Relaxed point defects in Ba2SiTe4 (P21/m)

Each is one defect in a periodic cell, named by the atoms that it adds and removes. Nearby atoms may have rearranged, and its site needn't be the most stable one. Unless it was free, the lattice is the bulk crystal's, which may come from another functional.

One interstitial Ni atom (Ba16NiSi8Te32, charge +2), relaxed in r2SCAN+rVV10:
57
Lattice="-4.4063 7.601 -9.1045 -4.4063 -7.601 -9.1045 -14.9811 0 0.044" pbc="T T T"
Ni -19.046 0.163 -17.142
Te -9.68 -0.109 -15.882
Te -17.145 -0.24 -15.738
Te -13.07 1.875 -14.85
Te -20.555 2.316 -14.589
Ba -12.198 -2.001 -14.392
Ba -19.813 -2.114 -14.202
Ba -8.529 1.593 -13.02
Ba -15.946 1.694 -12.875
Te -7.786 -1.951 -12.513
Te -15.161 -1.881 -12.412
Te -10.941 3.668 -11.732
Te -18.732 0.022 -11.59
Te -11.279 -0.002 -11.63
Te -11.172 -3.907 -11.482
Te -18.596 -3.851 -11.424
Te -18.341 3.806 -11.353
Si -9.658 5.737 -11.154
Si -9.779 -1.9 -10.981
Si -17.038 5.88 -10.956
Si -17.191 -1.853 -10.924
Te -6.951 1.999 -9.787
Te -7.047 -5.545 -9.713
Te -14.472 2 -9.65
Ba -13.098 5.393 -9.679
Te -14.65 -5.515 -9.648
Ba -5.965 5.616 -9.649
Ba -5.966 -1.953 -9.548
Ba -13.299 -1.897 -9.46
Ba -10.358 1.897 -8.752
Ba -10.413 -5.919 -8.731
Ba -17.937 1.68 -8.609
Te -9.369 5.719 -8.634
Ba -17.984 -5.667 -8.529
Te -16.726 -1.795 -8.452
Te -9.387 -1.694 -8.515
Te -16.392 6.057 -8.473
Si -6.609 1.96 -7.29
Si -6.638 -5.669 -7.239
Si -14.134 1.991 -7.179
Si -14.301 -5.482 -7.09
Te -5.303 -0.068 -6.683
Te -5.037 3.835 -6.713
Te -12.456 -3.89 -6.569
Te -5.119 -3.788 -6.577
Te -12.601 0.082 -6.611
Te -12.569 3.911 -6.535
Te -8.619 2.015 -5.777
Te -16.104 1.908 -5.658
Ba -7.861 -2.045 -5.324
Ba -15.153 -1.833 -5.113
Ba -4.172 1.867 -3.896
Ba -11.567 1.946 -3.795
Te -3.251 -1.683 -3.532
Te -10.682 -1.584 -3.374
Te -6.846 -0.007 -2.6
Te -14.261 0.099 -2.337

One interstitial Ni atom (Ba16NiSi8Te32, charge +4), loosely relaxed in r2SCAN+rVV10:
57
Lattice="-4.4063 7.601 -9.1045 -4.4063 -7.601 -9.1045 -14.9811 0 0.044" pbc="T T T"
Te -9.451 -0.162 -15.711
Te -17.303 0.025 -15.711
Te -13.033 1.596 -14.724
Te -20.597 2.23 -14.664
Ba -19.735 -2.059 -14.291
Ba -12.231 -2.014 -14.347
Ba -15.999 1.824 -12.938
Ba -8.516 1.52 -12.792
Te -15.229 -1.835 -12.5
Te -7.688 -1.986 -12.417
Te -11.198 3.695 -11.795
Te -18.587 3.781 -11.56
Te -11.193 -3.918 -11.512
Te -18.667 -3.823 -11.466
Te -11.224 -0.078 -11.509
Te -18.723 0.03 -11.53
Si -9.69 5.578 -11.154
Si -9.702 -1.984 -10.911
Si -17.159 -1.872 -10.922
Si -17.136 5.751 -10.932
Te -14.588 -5.608 -9.682
Te -6.937 1.887 -9.669
Te -14.487 1.991 -9.719
Ba -5.846 5.59 -9.556
Ba -13.347 5.72 -9.582
Te -6.899 -5.608 -9.516
Ba -13.428 -1.94 -9.528
Ba -5.887 -1.817 -9.48
Ba -10.407 1.984 -8.74
Te -9.272 5.648 -8.674
Ba -10.397 -5.8 -8.617
Ba -17.987 -5.681 -8.605
Ba -17.889 1.883 -8.623
Te -9.301 -1.935 -8.451
Te -16.762 5.712 -8.465
Te -16.833 -1.864 -8.423
Si -14.095 1.987 -7.253
Si -14.189 -5.515 -7.234
Si -6.626 1.89 -7.185
Si -6.618 -5.885 -7.052
Te -12.553 0.064 -6.741
Te -12.544 -3.726 -6.619
Te -5.211 -3.73 -6.567
Te -5.091 -0.005 -6.556
Te -5.104 3.82 -6.627
Te -12.578 3.915 -6.637
Te -16.048 1.905 -5.68
Te -8.645 1.928 -5.725
Ni -3.003 -3.716 -5.485
Ba -7.91 -1.684 -5.265
Ba -15.093 -1.651 -5.219
Ba -11.637 1.924 -3.854
Ba -4.013 1.983 -3.803
Te -3.207 -2.144 -3.598
Te -10.806 -1.742 -3.404
Te -6.639 0.037 -2.505
Te -14.289 0.075 -2.351

One interstitial Ni atom (Ba16NiSi8Te32), relaxed in r2SCAN+rVV10:
57
Lattice="-4.4063 7.601 -9.1045 -4.4063 -7.601 -9.1045 -14.9811 0 0.044" pbc="T T T"
Ni -20.072 0.476 -17.019
Te -9.549 0.032 -15.703
Te -16.761 -0.093 -15.639
Te -20.57 1.571 -14.743
Te -13.044 1.89 -14.746
Ba -12.211 -1.812 -14.35
Ba -19.678 -1.867 -14.308
Ba -16.029 2.019 -12.925
Ba -8.512 1.974 -12.939
Te -15.182 -2.031 -12.479
Te -7.715 -1.893 -12.495
Te -18.713 -3.814 -11.589
Te -11.21 -3.818 -11.588
Te -18.592 0.051 -11.553
Te -11.208 3.794 -11.583
Te -11.131 0.064 -11.521
Te -18.675 3.797 -11.407
Si -17.192 -1.924 -10.989
Si -9.715 -1.91 -10.976
Si -17.173 5.747 -10.955
Si -9.67 5.669 -10.986
Te -14.457 -5.912 -9.811
Te -6.988 -5.718 -9.656
Te -6.984 1.75 -9.695
Te -14.539 1.781 -9.67
Ba -13.412 -1.882 -9.536
Ba -5.909 -1.841 -9.539
Ba -13.34 5.786 -9.529
Ba -5.892 5.847 -9.548
Ba -10.417 -5.591 -8.622
Ba -18.05 -5.469 -8.634
Ba -17.93 1.806 -8.603
Ba -10.413 1.936 -8.646
Te -9.336 -1.97 -8.485
Te -16.852 -1.948 -8.484
Te -9.262 5.54 -8.516
Te -16.796 5.91 -8.436
Si -14.016 -5.94 -7.174
Si -6.647 -5.663 -7.154
Si -14.119 1.811 -7.195
Si -6.606 1.923 -7.219
Te -12.862 -3.807 -6.661
Te -12.758 3.825 -6.686
Te -5.162 3.893 -6.719
Te -5.266 -3.672 -6.586
Te -12.593 -0.087 -6.604
Te -5.15 0.004 -6.562
Te -16.108 1.775 -5.664
Te -8.595 1.934 -5.683
Ba -15.316 -1.859 -5.177
Ba -7.843 -1.75 -5.2
Ba -11.604 1.948 -3.869
Ba -4.095 2.021 -3.845
Te -10.792 -1.971 -3.387
Te -3.273 -1.939 -3.414
Te -14.186 0.099 -2.433
Te -6.64 0.078 -2.374

One interstitial Ni atom (Ba16NiSi8Te32, charge +1, atomic moments summing to 0.8 μB), loosely relaxed in r2SCAN+rVV10:
57
Lattice="-4.4063 7.601 -9.1045 -4.4063 -7.601 -9.1045 -14.9811 0 0.044" pbc="T T T"
Ni -19.098 0.173 -17.164
Te -9.627 -0.084 -15.9
Te -17.165 -0.116 -15.671
Te -13.047 1.831 -14.847
Te -20.541 2.322 -14.604
Ba -12.18 -1.975 -14.388
Ba -19.746 -2.151 -14.237
Ba -8.516 1.64 -13.014
Ba -15.959 1.854 -12.896
Te -7.754 -1.923 -12.526
Te -15.177 -1.801 -12.478
Te -10.965 3.678 -11.685
Te -18.74 0.045 -11.625
Te -11.247 0.003 -11.61
Te -18.566 -3.852 -11.469
Te -11.155 -3.879 -11.531
Te -18.418 3.808 -11.319
Si -9.67 5.74 -11.128
Si -9.75 -1.902 -10.992
Si -17.197 -1.828 -10.981
Si -17.074 5.846 -10.919
Te -6.97 2.001 -9.775
Te -7.065 -5.56 -9.728
Te -14.535 -5.507 -9.682
Ba -5.932 -1.947 -9.563
Te -14.462 1.953 -9.637
Ba -13.131 5.401 -9.602
Ba -5.979 5.633 -9.64
Ba -13.367 -1.899 -9.504
Ba -10.476 -5.844 -8.703
Ba -10.371 1.877 -8.703
Ba -17.923 1.667 -8.602
Te -9.387 5.761 -8.608
Ba -17.908 -5.591 -8.543
Te -16.803 -1.818 -8.488
Te -9.34 -1.736 -8.526
Te -16.491 6.071 -8.43
Si -6.634 -5.681 -7.26
Si -6.609 1.941 -7.284
Si -14.067 1.904 -7.158
Si -14.222 -5.528 -7.037
Te -5.295 -0.083 -6.684
Te -5.048 3.819 -6.712
Te -12.519 -3.783 -6.583
Te -5.15 -3.782 -6.587
Te -12.592 -0.036 -6.645
Te -12.589 3.827 -6.553
Te -8.598 2.038 -5.755
Te -16.078 1.836 -5.652
Ba -7.862 -2.03 -5.305
Ba -15.156 -1.811 -5.124
Ba -4.167 1.843 -3.9
Ba -11.555 1.88 -3.841
Te -3.27 -1.729 -3.53
Te -10.71 -1.711 -3.344
Te -6.854 -0.01 -2.568
Te -14.247 0.096 -2.325

One interstitial N atom (Ba16NSi8Te32, charge -3), relaxed in r2SCAN+rVV10:
57
Lattice="-4.4063 7.601 -9.1045 -4.4063 -7.601 -9.1045 -14.9811 0 0.044" pbc="T T T"
N -17.533 0.252 -16.932
Te -9.591 -0.015 -15.683
Te -16.567 -0.373 -15.144
Te -20.288 1.772 -14.936
Te -13.029 1.899 -14.732
Ba -12.24 -1.853 -14.271
Ba -19.625 -1.733 -14.337
Ba -16.099 2.344 -12.993
Ba -8.336 1.841 -12.95
Te -15.283 -2.178 -12.552
Te -7.656 -1.83 -12.439
Te -18.759 -3.873 -11.545
Te -18.547 0.083 -11.462
Te -11.121 0.054 -11.512
Te -11.028 3.73 -11.543
Te -18.773 3.756 -11.471
Te -11.002 -3.852 -11.324
Si -17.239 -1.972 -10.958
Si -9.661 5.741 -11.022
Si -9.619 -1.837 -10.848
Si -17.031 5.607 -10.818
Te -14.757 -5.485 -10.032
Te -14.719 1.82 -9.857
Ba -13.905 5.954 -9.731
Te -7.041 -5.609 -9.578
Ba -13.487 -1.962 -9.648
Te -6.931 2.02 -9.617
Ba -5.802 -1.861 -9.494
Ba -5.79 5.728 -9.491
Ba -17.95 -5.809 -8.644
Ba -18.013 1.991 -8.567
Ba -10.382 1.991 -8.63
Ba -10.56 -6.179 -8.51
Te -16.865 -1.913 -8.462
Te -9.234 5.658 -8.537
Te -9.181 -1.592 -8.403
Te -17.178 5.677 -8.021
Si -14.041 -5.939 -7.661
Si -14.223 1.829 -7.397
Si -6.594 -5.634 -7.104
Si -6.701 1.973 -7.088
Te -12.676 -3.921 -6.932
Te -12.674 -0.069 -6.871
Te -12.885 3.88 -6.894
Te -4.996 -3.758 -6.602
Te -5.26 0.003 -6.563
Te -5.189 3.873 -6.523
Te -16.083 1.57 -5.701
Te -8.712 2.194 -5.599
Ba -7.752 -2.088 -5.215
Ba -15.091 -1.993 -5.203
Te -10.812 -1.779 -4.056
Ba -11.843 1.794 -4.063
Ba -4.053 1.917 -3.79
Te -3.213 -1.7 -3.38
Te -6.798 0.014 -2.525
Te -14.199 -0.052 -2.382

One interstitial N atom (Ba16NSi8Te32, charge -1), loosely relaxed in r2SCAN+rVV10:
57
Lattice="-4.4063 7.601 -9.1045 -4.4063 -7.601 -9.1045 -14.9811 0 0.044" pbc="T T T"
Te -9.645 -0.074 -15.775
Te -17.322 0.102 -15.826
Te -12.988 1.983 -14.804
Ba -12.252 -1.984 -14.337
Ba -19.58 -1.972 -14.205
Te -20.528 1.527 -14.199
Ba -8.659 1.814 -12.952
Ba -16.076 1.879 -13.005
Te -7.679 -1.82 -12.524
Te -15.218 -1.643 -12.497
Te -11.251 0.013 -11.585
Te -11.05 -3.835 -11.505
Te -11.119 3.777 -11.533
Te -18.693 0.053 -11.433
Te -18.551 3.753 -11.438
Te -18.435 -3.87 -11.348
Si -9.664 -1.838 -10.992
Si -17.188 5.786 -10.953
Si -9.682 5.753 -11.038
Si -17.135 -1.809 -10.868
Te -14.312 -5.487 -9.966
Te -7.002 -5.57 -9.7
Te -14.45 2.09 -9.652
Te -7.075 2.101 -9.726
Ba -5.859 -1.997 -9.564
Ba -13.373 -1.914 -9.558
Ba -5.903 5.708 -9.575
Ba -13.372 5.694 -9.541
Ba -10.402 -5.811 -8.678
Ba -10.513 1.833 -8.636
Ba -17.854 1.947 -8.568
Te -9.25 -1.653 -8.522
Te -16.745 5.807 -8.464
Te -9.331 5.822 -8.535
Ba -17.646 -5.808 -8.421
Te -16.693 -1.559 -8.423
Si -14.107 -5.403 -7.47
Si -6.663 1.945 -7.261
Si -6.576 -5.662 -7.227
Si -14.139 2.001 -7.144
N -15.645 -5.023 -6.836
Te -12.36 -3.708 -6.729
Te -5.239 -0.026 -6.733
Te -5.04 -3.769 -6.625
Te -12.926 -0.095 -6.599
Te -12.544 3.871 -6.585
Te -5.168 3.851 -6.635
Te -8.643 1.939 -5.704
Te -16.113 2.178 -5.612
Ba -15.373 -2.616 -5.367
Ba -7.795 -1.96 -5.263
Ba -11.655 1.76 -3.879
Ba -4.103 1.873 -3.893
Te -10.788 -1.817 -3.396
Te -3.264 -1.701 -3.429
Te -6.797 0.036 -2.531
Te -14.318 0.045 -2.444

One interstitial Fe atom (Ba16FeSi8Te32, charge +2, atomic moments summing to 3.6 μB), loosely relaxed in r2SCAN+rVV10:
57
Lattice="-4.4063 7.601 -9.1045 -4.4063 -7.601 -9.1045 -14.9811 0 0.044" pbc="T T T"
Te -9.501 -0.111 -15.762
Te -17.278 0.016 -15.575
Te -13.05 1.602 -14.882
Te -20.574 2.329 -14.688
Ba -12.276 -1.936 -14.38
Ba -19.676 -2.066 -14.185
Ba -8.61 1.724 -12.914
Ba -15.932 1.901 -12.869
Te -7.731 -1.884 -12.514
Te -15.243 -1.906 -12.322
Te -11.308 3.753 -11.837
Te -11.221 -3.881 -11.623
Te -11.198 -0.004 -11.5
Te -18.587 3.764 -11.482
Te -18.597 0.059 -11.364
Te -18.705 -3.876 -11.29
Si -9.727 5.579 -11.283
Si -9.752 -1.967 -10.993
Si -17.112 5.677 -10.873
Si -17.237 -1.937 -10.813
Te -6.994 -5.896 -9.756
Te -7.03 1.826 -9.723
Ba -5.934 5.683 -9.665
Te -14.443 -5.663 -9.634
Te -14.44 1.766 -9.622
Ba -5.979 -1.766 -9.533
Ba -13.279 5.844 -9.543
Ba -13.293 -1.916 -9.444
Ba -10.453 2.08 -8.763
Te -9.362 5.624 -8.778
Ba -10.462 -5.784 -8.696
Ba -17.859 -5.911 -8.583
Te -9.339 -2.151 -8.535
Ba -17.821 2.012 -8.534
Te -16.666 5.685 -8.401
Te -16.75 -1.897 -8.224
Si -6.654 -5.885 -7.283
Si -14.108 -5.551 -7.161
Si -13.979 1.923 -7.169
Si -6.605 1.886 -7.247
Te -5.232 3.898 -6.751
Te -5.496 -3.717 -6.658
Te -12.523 -3.742 -6.576
Te -5.073 0.005 -6.616
Te -12.395 0.062 -6.628
Te -12.617 3.95 -6.641
Fe -17.909 -3.301 -6.194
Te -8.647 1.99 -5.786
Te -15.947 1.877 -5.584
Ba -7.972 -1.584 -5.326
Ba -14.894 -1.683 -5.098
Ba -4.047 2.118 -3.926
Ba -11.581 2.048 -3.812
Te -3.174 -2.191 -3.695
Te -10.757 -1.923 -3.333
Te -6.555 0.082 -2.616
Te -14.106 0.065 -2.332

One interstitial Fe atom (Ba16FeSi8Te32, charge +4, atomic moments summing to 3.5 μB), loosely relaxed in r2SCAN+rVV10:
57
Lattice="-4.4063 7.601 -9.1045 -4.4063 -7.601 -9.1045 -14.9811 0 0.044" pbc="T T T"
Si -19.219 0.89 -16.857
Te -9.617 -0.054 -15.755
Te -17.12 0.035 -15.802
Te -13.197 1.673 -14.806
Te -20.506 2.022 -14.821
Ba -12.255 -1.975 -14.442
Ba -19.546 -1.985 -14.138
Ba -8.49 1.907 -13.01
Ba -16.112 2.065 -12.882
Te -7.675 -1.991 -12.631
Te -15.211 -1.539 -12.568
Te -11.195 -3.835 -11.669
Te -11.089 0.044 -11.73
Te -11.214 3.709 -11.734
Te -18.481 -3.822 -11.491
Te -18.663 0.083 -11.36
Si -9.654 -1.921 -11.113
Si -9.736 5.632 -11.056
Si -17.096 -1.833 -10.976
Te -18.425 3.926 -10.984
Si -17.065 5.989 -10.823
Te -14.318 -5.503 -9.908
Te -6.971 1.884 -9.78
Te -7.073 -5.719 -9.687
Ba -13.25 -1.674 -9.69
Ba -5.996 -1.942 -9.598
Te -14.433 1.885 -9.591
Ba -13.163 5.478 -9.493
Ba -6.067 5.717 -9.541
Ba -10.37 1.854 -8.768
Ba -10.509 -5.554 -8.694
Ba -18.263 -5.556 -8.596
Te -9.378 -1.892 -8.608
Te -9.447 5.555 -8.564
Te -16.572 -2.128 -8.425
Ba -17.797 1.682 -8.436
Te -16.438 6.447 -8.273
Fe -14.954 -4.257 -7.655
Si -6.586 1.884 -7.308
Si -6.79 -5.761 -7.184
Si -14.072 1.838 -7.116
Te -12.741 -3.496 -6.651
Te -5.164 -0.106 -6.666
Te -5.077 3.803 -6.691
Te -5.386 -3.751 -6.6
Te -12.534 -0.15 -6.603
Te -12.531 3.741 -6.549
Te -8.585 1.888 -5.788
Te -15.983 1.898 -5.504
Ba -7.92 -1.749 -5.283
Ba -15.283 -1.754 -4.976
Ba -11.563 1.804 -3.856
Ba -4.142 1.842 -3.868
Te -3.345 -1.935 -3.477
Te -10.729 -1.79 -3.242
Te -6.786 0.025 -2.416
Te -14.286 0.146 -2.325

One interstitial Fe atom (Ba16FeSi8Te32, atomic moments summing to 2.1 μB), loosely relaxed in r2SCAN+rVV10:
57
Lattice="-4.4063 7.601 -9.1045 -4.4063 -7.601 -9.1045 -14.9811 0 0.044" pbc="T T T"
Fe -19.065 0.285 -17.223
Te -9.6 -0.09 -15.959
Te -17.214 -0.16 -15.478
Te -13.064 1.769 -14.899
Te -20.58 2.461 -14.454
Ba -12.175 -1.962 -14.407
Ba -19.701 -2.184 -14.24
Ba -8.54 1.607 -13.04
Ba -15.97 1.918 -12.863
Te -7.718 -1.92 -12.549
Te -15.133 -1.682 -12.471
Te -10.97 3.645 -11.694
Te -11.101 -3.902 -11.575
Te -18.75 0.032 -11.582
Te -11.245 -0.029 -11.607
Te -18.463 -3.882 -11.474
Te -18.477 3.782 -11.275
Si -9.692 5.729 -11.164
Si -9.718 -1.919 -11.017
Si -17.156 -1.814 -10.994
Si -17.096 5.798 -10.838
Te -14.4 -5.478 -9.854
Te -7.006 2.008 -9.783
Te -7.166 -5.567 -9.748
Ba -5.89 -2.021 -9.591
Te -14.449 1.955 -9.627
Ba -13.094 5.383 -9.566
Ba -6.014 5.616 -9.645
Ba -13.364 -2.018 -9.526
Ba -10.656 -5.892 -8.697
Ba -10.385 1.838 -8.714
Te -9.309 -1.75 -8.55
Ba -17.902 1.641 -8.585
Te -9.438 5.774 -8.635
Ba -17.726 -5.573 -8.519
Te -16.781 -1.838 -8.489
Te -16.4 6.038 -8.368
Si -6.644 -5.709 -7.309
Si -6.613 1.935 -7.298
Si -14.021 1.869 -7.158
Si -14.215 -5.588 -6.799
Te -12.574 -0.105 -6.693
Te -5.333 -0.114 -6.707
Te -5.034 3.801 -6.726
Te -5.15 -3.819 -6.63
Te -12.553 -3.774 -6.543
Te -12.553 3.782 -6.528
Te -8.6 2.081 -5.776
Te -16.036 1.813 -5.639
Ba -7.888 -2.106 -5.321
Ba -15.118 -1.783 -5.077
Ba -4.154 1.8 -3.921
Ba -11.524 1.742 -3.833
Te -3.277 -1.764 -3.543
Te -10.725 -1.854 -3.302
Te -6.879 -0.036 -2.627
Te -14.244 0.088 -2.251

One interstitial Fe atom (Ba16FeSi8Te32, charge -2, atomic moments summing to 2.1 μB), loosely relaxed in r2SCAN+rVV10:
57
Lattice="-4.4063 7.601 -9.1045 -4.4063 -7.601 -9.1045 -14.9811 0 0.044" pbc="T T T"
Te -17.132 0.061 -16.111
Te -9.561 -0.017 -15.668
Te -13.105 1.938 -14.754
Ba -12.276 -1.693 -14.268
Te -20.443 1.52 -14.275
Ba -19.306 -1.831 -14.064
Ba -16.434 1.852 -13.194
Te -15.433 -1.769 -13.084
Ba -8.504 1.955 -12.925
Te -7.692 -1.928 -12.503
Te -11.252 -3.779 -11.573
Te -18.786 3.82 -11.467
Te -11.146 3.797 -11.534
Te -11.124 0.069 -11.427
Te -18.58 -3.814 -11.259
Te -18.505 -0.016 -11.116
Si -9.696 -1.917 -10.959
Si -9.595 5.69 -10.958
Si -17.179 5.654 -10.882
Si -16.86 -1.95 -10.785
Te -14.389 -5.844 -10.283
Te -14.738 1.768 -9.83
Ba -13.468 5.781 -9.767
Te -7.028 -5.807 -9.674
Ba -13.827 -1.907 -9.701
Te -6.924 1.744 -9.663
Ba -5.877 -1.91 -9.506
Ba -5.885 5.841 -9.52
Ba -10.423 -5.558 -8.679
Ba -10.275 1.964 -8.643
Te -9.255 -1.987 -8.477
Ba -17.964 2.128 -8.509
Te -9.224 5.572 -8.472
Ba -17.711 -5.751 -8.371
Te -16.731 5.661 -8.394
Si -14.163 -5.623 -7.798
Te -16.823 -2.28 -7.635
Si -14.124 1.958 -7.407
Si -6.681 -5.72 -7.171
Si -6.634 1.824 -7.158
Te -12.677 3.944 -6.965
Te -12.597 0.046 -6.889
Fe -15.399 -4.187 -6.765
Te -12.726 -3.635 -6.842
Te -5.22 -3.783 -6.654
Te -5.032 -0.013 -6.58
Te -5.364 3.901 -6.609
Te -8.622 1.651 -5.618
Te -15.936 2.07 -5.619
Ba -7.763 -1.871 -5.207
Ba -14.95 -1.447 -4.945
Ba -11.798 2.205 -4.076
Ba -4.095 2.038 -3.857
Te -10.963 -2.11 -3.544
Te -3.231 -1.968 -3.42
Te -6.597 0.061 -2.41
Te -14.006 0.195 -2.161

One interstitial Fe atom (Ba16FeSi8Te32, charge -1, atomic moments summing to 2.7 μB), loosely relaxed in r2SCAN+rVV10:
57
Lattice="-4.4063 7.601 -9.1045 -4.4063 -7.601 -9.1045 -14.9811 0 0.044" pbc="T T T"
Te -9.62 -0.068 -15.974
Si -18.918 1.871 -15.932
Te -17.163 -0.12 -15.709
Te -13.071 1.826 -14.884
Ba -12.19 -1.945 -14.399
Ba -19.549 -2.045 -14.199
Te -20.522 2.26 -14.016
Ba -8.606 1.564 -13.052
Ba -16.153 1.918 -13.002
Te -7.664 -1.919 -12.575
Te -15.187 -1.573 -12.5
Te -10.933 3.666 -11.671
Te -11.08 -3.851 -11.581
Te -11.256 -0.026 -11.576
Te -18.731 0 -11.463
Te -18.426 -3.915 -11.435
Te -18.484 3.774 -11.151
Si -9.666 5.756 -11.155
Si -9.669 -1.894 -11.032
Si -17.125 -1.851 -10.929
Si -17.06 5.761 -10.759
Te -14.186 -5.45 -10.312
Te -7.183 -5.565 -9.753
Te -7.025 2.022 -9.811
Ba -5.884 -2.081 -9.587
Ba -13.39 -2.037 -9.585
Te -14.474 1.967 -9.623
Ba -6.037 5.644 -9.638
Ba -13.077 5.376 -9.528
Ba -10.681 -5.822 -8.702
Ba -10.377 1.835 -8.693
Te -9.285 -1.746 -8.551
Te -9.425 5.786 -8.621
Fe -14.693 -7.142 -8.533
Ba -17.854 1.618 -8.508
Ba -17.535 -5.534 -8.393
Te -16.72 -1.865 -8.412
Te -16.411 6.125 -8.31
Si -6.659 -5.684 -7.31
Si -6.632 1.945 -7.33
Si -14.02 1.853 -7.156
Te -12.616 -0.173 -6.751
Te -5.35 -0.105 -6.729
Te -5.049 3.809 -6.742
Te -12.8 -3.845 -6.635
Te -5.134 -3.816 -6.617
Te -12.526 3.754 -6.519
Te -8.58 2.087 -5.754
Te -15.99 1.832 -5.575
Ba -7.875 -2.093 -5.283
Ba -15.112 -1.886 -4.999
Ba -11.613 1.609 -3.915
Ba -4.19 1.837 -3.93
Te -3.259 -1.63 -3.543
Te -10.746 -1.983 -3.29
Te -6.884 -0.032 -2.582
Te -14.203 0.055 -2.164

One interstitial Fe atom (Ba16FeSi8Te32, charge +1, atomic moments summing to 2.8 μB), loosely relaxed in r2SCAN+rVV10:
57
Lattice="-4.4063 7.601 -9.1045 -4.4063 -7.601 -9.1045 -14.9811 0 0.044" pbc="T T T"
Fe -19.079 0.364 -17.394
Te -9.587 -0.089 -15.923
Te -17.277 -0.152 -15.582
Te -13.059 1.773 -14.862
Te -20.556 2.407 -14.503
Ba -12.159 -1.977 -14.397
Ba -19.726 -2.259 -14.212
Ba -8.508 1.59 -13.014
Ba -15.985 1.918 -12.88
Te -7.732 -1.96 -12.525
Te -15.161 -1.656 -12.513
Te -10.941 3.636 -11.695
Te -18.752 0.029 -11.631
Te -11.221 -0.019 -11.607
Te -18.462 -3.899 -11.485
Te -11.137 -3.9 -11.536
Te -18.464 3.786 -11.243
Si -9.686 5.728 -11.139
Si -9.73 -1.93 -10.99
Si -17.167 -1.819 -11.015
Si -17.085 5.797 -10.859
Te -14.467 -5.341 -9.866
Te -6.969 2.005 -9.777
Te -7.088 -5.584 -9.731
Ba -5.892 -2.02 -9.569
Te -14.46 1.92 -9.621
Ba -13.076 5.312 -9.583
Ba -6.025 5.637 -9.628
Ba -13.383 -1.904 -9.548
Ba -10.54 -5.88 -8.697
Ba -10.343 1.841 -8.704
Ba -17.922 1.597 -8.584
Te -9.439 5.766 -8.609
Ba -17.83 -5.545 -8.513
Te -16.809 -1.853 -8.504
Te -9.304 -1.773 -8.527
Te -16.459 6.049 -8.378
Si -6.636 -5.711 -7.269
Si -6.599 1.934 -7.289
Si -14.028 1.869 -7.149
Si -14.2 -5.564 -6.845
Te -12.569 -0.094 -6.674
Te -5.331 -0.116 -6.682
Te -5.021 3.8 -6.724
Te -12.531 -3.776 -6.604
Te -5.154 -3.815 -6.571
Te -12.541 3.775 -6.53
Te -8.58 2.066 -5.754
Te -16.045 1.783 -5.636
Ba -7.876 -2.087 -5.297
Ba -15.136 -1.798 -5.085
Ba -11.523 1.741 -3.868
Ba -4.185 1.807 -3.901
Te -3.278 -1.73 -3.529
Te -10.724 -1.863 -3.295
Te -6.892 -0.042 -2.578
Te -14.217 0.078 -2.256

One interstitial Fe atom (Ba16FeSi8Te32, charge +3, atomic moments summing to 4.2 μB), loosely relaxed in r2SCAN+rVV10:
57
Lattice="-4.4063 7.601 -9.1045 -4.4063 -7.601 -9.1045 -14.9811 0 0.044" pbc="T T T"
Te -9.515 -0.135 -15.773
Te -17.283 0.02 -15.564
Te -13.065 1.631 -14.893
Te -20.574 2.362 -14.678
Ba -12.321 -1.952 -14.392
Ba -19.658 -2.089 -14.171
Ba -8.573 1.693 -12.916
Ba -15.94 1.89 -12.84
Te -7.729 -1.911 -12.541
Te -15.242 -1.888 -12.276
Te -11.283 3.745 -11.9
Te -11.237 -3.886 -11.646
Te -11.204 -0.017 -11.538
Te -18.592 3.756 -11.463
Te -18.699 -3.881 -11.261
Te -18.618 0.063 -11.338
Si -9.739 5.589 -11.309
Si -9.751 -1.979 -11.026
Si -17.119 5.676 -10.852
Si -17.25 -1.929 -10.797
Te -7.034 -5.877 -9.76
Te -7.05 1.846 -9.748
Ba -5.935 5.665 -9.688
Te -14.412 -5.662 -9.629
Ba -5.993 -1.776 -9.555
Te -14.382 1.83 -9.601
Ba -13.28 5.801 -9.526
Ba -13.275 -1.907 -9.418
Ba -10.484 2.087 -8.797
Te -9.356 5.619 -8.808
Ba -10.503 -5.781 -8.711
Ba -17.807 -5.926 -8.57
Te -9.346 -2.119 -8.56
Ba -17.774 2.022 -8.533
Te -16.667 5.688 -8.378
Te -16.736 -1.894 -8.193
Si -6.701 -5.928 -7.305
Si -6.656 1.906 -7.278
Si -14.104 -5.543 -7.156
Si -13.959 1.934 -7.135
Te -5.41 -3.758 -6.685
Te -5.207 3.887 -6.746
Te -12.509 -3.747 -6.551
Te -5.107 0.026 -6.646
Te -12.369 0.07 -6.607
Te -12.578 3.951 -6.591
Fe -17.908 -3.26 -6.185
Te -8.678 1.984 -5.812
Te -15.939 1.877 -5.566
Ba -8.002 -1.588 -5.346
Ba -14.852 -1.688 -5.083
Ba -4.052 2.099 -3.92
Ba -11.573 2.046 -3.77
Te -3.174 -2.164 -3.731
Te -10.766 -1.921 -3.312
Te -6.597 0.079 -2.633
Te -14.123 0.064 -2.31
